Relaxed structures from a DFT study of Mn at the Σ3 (112)[1-10] symmetric tilt grain boundary in fcc Cu

They can include metastable forms and reference structures, such as a clean host or a free molecule. Learned potentials proposed many of the starting structures, and made any amorphous part.

A slab (Cu232Mn, net moment 4.8 μB), relaxed in r2SCAN with the first 20 atoms held:
233
Lattice="5.0567 6.1932 0 -5.0567 6.1932 0 0 0 54.39" pbc="T T F"
Cu -2.526 3.67 26.237
Cu 0.003 3.67 26.237
Cu 2.531 3.67 26.237
Cu 0.003 9.863 26.237
Cu -3.79 5.796 26.675
Cu -1.262 5.796 26.675
Cu 1.267 5.796 26.675
Cu 3.795 5.796 26.675
Cu -1.262 1.969 27.656
Cu 1.267 1.969 27.656
Cu -1.262 8.162 27.656
Cu 1.267 8.162 27.656
Cu 0.003 0.103 28.703
Cu -1.262 4.193 28.675
Cu 1.267 4.193 28.675
Cu -2.526 6.297 28.703
Cu 0.003 6.297 28.703
Cu 2.531 6.297 28.703
Cu -1.262 10.386 28.675
Cu 1.267 10.386 28.675
Cu -1.277 3.774 6.471
Cu 1.252 3.774 6.471
Cu -1.277 9.967 6.471
Cu 1.251 9.967 6.471
Cu -2.541 5.801 7.099
Cu -0.013 5.801 7.099
Cu 2.515 5.801 7.099
Cu -0.013 11.994 7.099
Cu -1.278 1.651 7.755
Cu 1.251 1.651 7.754
Cu -1.278 7.845 7.754
Cu 1.251 7.845 7.755
Cu -2.542 3.703 8.554
Cu -0.013 3.703 8.554
Cu 2.515 3.703 8.554
Cu -0.013 9.896 8.554
Cu -3.806 5.803 9.267
Cu -1.277 5.803 9.267
Cu 1.251 5.803 9.267
Cu 3.779 5.803 9.267
Cu -0.012 1.667 9.985
Cu -2.541 7.86 9.985
Cu -0.012 7.86 9.985
Cu 2.516 7.86 9.985
Cu -1.275 3.736 10.724
Cu 1.253 3.736 10.724
Cu -1.275 9.929 10.724
Cu 1.253 9.929 10.724
Cu -2.538 5.8 11.454
Cu -0.01 5.8 11.454
Cu 2.518 5.8 11.454
Cu -0.01 11.993 11.454
Cu -1.274 1.67 12.179
Cu 1.255 1.67 12.179
Cu -1.274 7.863 12.179
Cu 1.255 7.863 12.179
Cu -2.538 3.733 12.913
Cu -0.009 3.733 12.913
Cu 2.519 3.733 12.913
Cu -0.01 9.926 12.913
Cu -3.801 5.798 13.645
Cu -1.273 5.798 13.645
Cu 1.256 5.798 13.645
Cu 3.784 5.798 13.645
Cu -0.008 1.667 14.371
Cu -2.536 7.86 14.371
Cu -0.008 7.86 14.371
Cu 2.521 7.86 14.371
Cu -1.271 3.73 15.102
Cu 1.258 3.73 15.102
Cu -1.271 9.923 15.102
Cu 1.258 9.923 15.102
Cu -2.534 5.793 15.833
Cu -0.006 5.793 15.833
Cu 2.523 5.793 15.833
Cu -0.006 11.986 15.833
Cu -1.27 1.664 16.56
Cu 1.259 1.664 16.56
Cu -1.27 7.857 16.56
Cu 1.259 7.857 16.56
Cu -2.533 3.726 17.296
Cu -0.005 3.726 17.296
Cu 2.523 3.726 17.296
Cu -0.005 9.92 17.296
Cu -3.796 5.788 18.023
Cu -1.268 5.788 18.023
Cu 1.26 5.788 18.023
Cu 3.789 5.788 18.023
Cu -0.003 1.66 18.746
Cu -2.531 7.853 18.746
Cu -0.003 7.853 18.746
Cu 2.526 7.853 18.746
Cu -1.266 3.723 19.495
Cu 1.262 3.723 19.495
Cu -1.266 9.916 19.495
Cu 1.262 9.916 19.495
Cu -2.53 5.783 20.21
Cu -0.002 5.783 20.211
Cu 2.527 5.783 20.211
Cu -0.002 11.977 20.211
Cu -1.265 1.656 20.929
Cu 1.263 1.656 20.929
Cu -1.265 7.849 20.928
Cu 1.263 7.849 20.928
Cu -2.529 3.717 21.702
Cu 0 3.717 21.702
Cu 2.528 3.717 21.702
Cu 0 9.911 21.702
Cu -3.792 5.775 22.392
Cu -1.264 5.775 22.392
Cu 1.265 5.774 22.392
Cu 3.793 5.774 22.392
Cu 0.001 1.652 23.104
Cu -2.527 7.846 23.104
Cu 0.002 7.846 23.104
Cu 2.53 7.846 23.104
Cu -1.262 3.711 23.931
Cu 1.266 3.711 23.931
Cu -1.262 9.905 23.931
Cu 1.266 9.905 23.931
Cu -2.526 5.763 24.555
Cu 0.003 5.763 24.556
Cu 2.531 5.763 24.556
Cu 0.002 11.956 24.555
Cu -1.261 1.648 25.266
Cu 1.268 1.648 25.266
Cu -1.261 7.841 25.266
Cu 1.268 7.841 25.266
Cu 0.004 2.363 29.82
Cu -2.525 8.556 29.82
Cu 0.004 8.556 29.82
Cu 2.532 8.556 29.82
Cu -3.789 6.603 30.742
Cu -1.26 6.603 30.742
Cu 1.268 6.603 30.742
Cu 3.796 6.603 30.742
Cu -2.524 4.519 31.046
Cu 0.005 4.519 31.046
Cu 2.533 4.519 31.045
Cu 0.005 10.712 31.046
Cu -1.259 2.547 32.007
Cu 1.269 2.548 32.007
Cu -1.26 8.741 32.007
Cu 1.268 8.741 32.008
Cu 0.003 0.49 32.82
Cu -2.525 6.684 32.82
Cu 0.004 6.684 32.82
Cu 2.532 6.684 32.82
Cu -1.262 4.62 33.363
Cu 1.267 4.62 33.363
Cu -1.262 10.813 33.363
Cu 1.267 10.813 33.363
Cu 0.003 2.582 34.196
Cu -2.526 8.775 34.197
Cu 0.002 8.775 34.196
Cu 2.531 8.775 34.195
Cu -3.792 6.703 34.952
Cu -1.262 6.703 34.952
Cu 1.266 6.703 34.952
Cu 3.794 6.704 34.953
Cu -2.528 4.642 35.608
Cu 0 4.643 35.605
Cu 2.528 4.642 35.606
Cu 0 10.835 35.606
Cu -1.265 2.587 36.382
Cu 1.264 2.587 36.383
Cu -1.264 8.779 36.383
Cu 1.264 8.78 36.382
Cu -0.003 0.519 37.12
Cu -2.53 6.712 37.116
Cu -0.001 6.712 37.12
Cu 2.526 6.712 37.121
Cu -3.797 4.651 37.82
Cu -1.266 4.651 37.82
Cu 1.261 4.651 37.821
Cu 3.789 4.651 37.82
Cu -0.004 2.59 38.569
Cu -2.531 8.783 38.569
Cu -0.002 8.784 38.569
Cu 2.525 8.783 38.568
Cu -3.796 6.718 39.298
Cu -1.268 6.718 39.298
Cu 1.261 6.718 39.303
Cu 3.788 6.718 39.304
Cu -2.533 4.655 40.017
Cu -0.005 4.655 40.023
Cu 2.523 4.655 40.021
Cu -0.005 10.849 40.023
Cu -1.272 2.594 40.757
Cu 1.256 2.595 40.755
Cu -1.268 8.787 40.755
Cu 1.26 8.787 40.758
Cu -0.006 0.529 41.484
Cu -2.536 6.723 41.481
Cu -0.009 6.723 41.484
Cu 2.521 6.721 41.49
Cu -3.797 4.659 42.215
Cu -1.275 4.659 42.214
Cu 1.256 4.66 42.219
Cu 3.785 4.659 42.22
Cu -0.011 2.597 42.947
Cu -2.536 8.79 42.938
Cu -0.004 8.791 42.947
Cu 2.521 8.787 42.957
Cu -3.798 6.724 43.67
Cu -1.276 6.724 43.67
Cu 1.25 6.727 43.674
Cu 3.789 6.727 43.674
Cu -2.538 4.651 44.412
Cu -0.016 4.659 44.408
Cu 2.519 4.655 44.416
Cu -0.003 10.853 44.409
Cu 1.255 2.592 45.123
Cu -1.276 8.785 45.123
Cu -1.268 2.604 45.152
Cu 1.247 8.797 45.152
Cu -2.54 6.688 45.845
Cu 2.517 6.71 45.829
Cu -0.008 0.514 45.851
Cu -0.015 6.708 45.851
Cu 1.218 4.636 46.615
Cu -1.242 10.829 46.615
Cu -1.285 4.644 46.65
Cu 1.261 10.838 46.651
Cu -0.005 2.604 47.337
Cu -2.54 8.768 47.316
Cu -0.018 8.797 47.337
Cu 2.517 8.788 47.312
Cu -3.809 6.757 47.944
Cu -1.271 6.756 47.944
Cu 1.259 6.748 47.962
Cu 3.775 6.748 47.963
Mn 2.518 4.625 48.784
